Relaxed structures: Fm-3m Pt(111) on P-3m1 SiTe2(0001)

13 cells of Pt(111) on 7 of SiTe2(0001), with [4-1-3] along [5-4-10]; the film is strained by −0.2% and −0.2% in the plane and +0.4% along its normal. The learned potential PET-MAD placed the film on the substrate, for up to three pairs of terminations. DFT then relaxed up to 6 Å on each side of the interface, with the rest of the substrate held and the rest of the film rigid, and the same atoms of each slab alone.

The strained slab of Fm-3m Pt(111) alone (Pt78), relaxed in r2SCAN+rVV10:
78
Lattice="-1.8929 9.836 0 -7.5718 -6.5574 0 0 0 25.6" pbc="T T F"
Pt -7.428 -4.931 7.119
Pt -5.827 -2.662 7.12
Pt -1.458 -0.644 7.12
Pt -4.225 -0.392 7.121
Pt -6.992 -0.139 7.12
Pt -2.622 1.878 7.121
Pt -5.39 2.131 7.12
Pt -8.156 2.384 7.12
Pt -1.022 4.148 7.12
Pt -3.789 4.4 7.12
Pt -6.554 4.653 7.12
Pt -2.186 6.67 7.121
Pt -4.952 6.922 7.12
Pt -7.573 -6.538 9.416
Pt -5.973 -4.27 9.416
Pt -4.371 -2.001 9.416
Pt -7.138 -1.747 9.416
Pt -2.769 0.27 9.416
Pt -5.534 0.523 9.416
Pt -8.3 0.776 9.416
Pt -1.168 2.541 9.416
Pt -3.933 2.793 9.416
Pt -6.7 3.045 9.417
Pt -2.331 5.064 9.416
Pt -5.098 5.315 9.416
Pt -3.496 7.585 9.416
Pt -4.516 -3.603 11.671
Pt -7.283 -3.35 11.672
Pt -2.913 -1.333 11.671
Pt -5.68 -1.082 11.672
Pt -8.445 -0.827 11.672
Pt -1.313 0.938 11.672
Pt -4.077 1.189 11.672
Pt -6.843 1.441 11.672
Pt -2.476 3.461 11.672
Pt -5.243 3.711 11.672
Pt -8.01 3.963 11.671
Pt -3.641 5.982 11.672
Pt -2.039 8.251 11.671
Pt -7.423 -4.95 13.928
Pt -5.822 -2.68 13.928
Pt -1.454 -0.663 13.928
Pt -4.22 -0.411 13.928
Pt -6.987 -0.158 13.928
Pt -2.618 1.859 13.928
Pt -5.385 2.111 13.928
Pt -8.152 2.364 13.928
Pt -1.017 4.129 13.928
Pt -3.783 4.381 13.928
Pt -6.55 4.633 13.928
Pt -2.182 6.651 13.928
Pt -4.948 6.903 13.928
Pt -7.569 -6.546 16.185
Pt -5.967 -4.276 16.185
Pt -4.366 -2.006 16.185
Pt -7.132 -1.754 16.185
Pt -2.764 0.263 16.185
Pt -5.53 0.516 16.185
Pt -8.297 0.768 16.185
Pt -1.162 2.533 16.185
Pt -3.929 2.785 16.185
Pt -6.695 3.038 16.185
Pt -2.327 5.055 16.185
Pt -5.094 5.308 16.185
Pt -3.492 7.577 16.185
Pt -4.514 -3.6 18.481
Pt -7.281 -3.348 18.481
Pt -2.912 -1.33 18.481
Pt -5.679 -1.078 18.481
Pt -8.446 -0.826 18.481
Pt -1.311 0.939 18.481
Pt -4.077 1.192 18.481
Pt -6.844 1.444 18.481
Pt -2.476 3.461 18.481
Pt -5.242 3.714 18.481
Pt -8.009 3.966 18.481
Pt -3.641 5.983 18.481
Pt -2.039 8.253 18.481
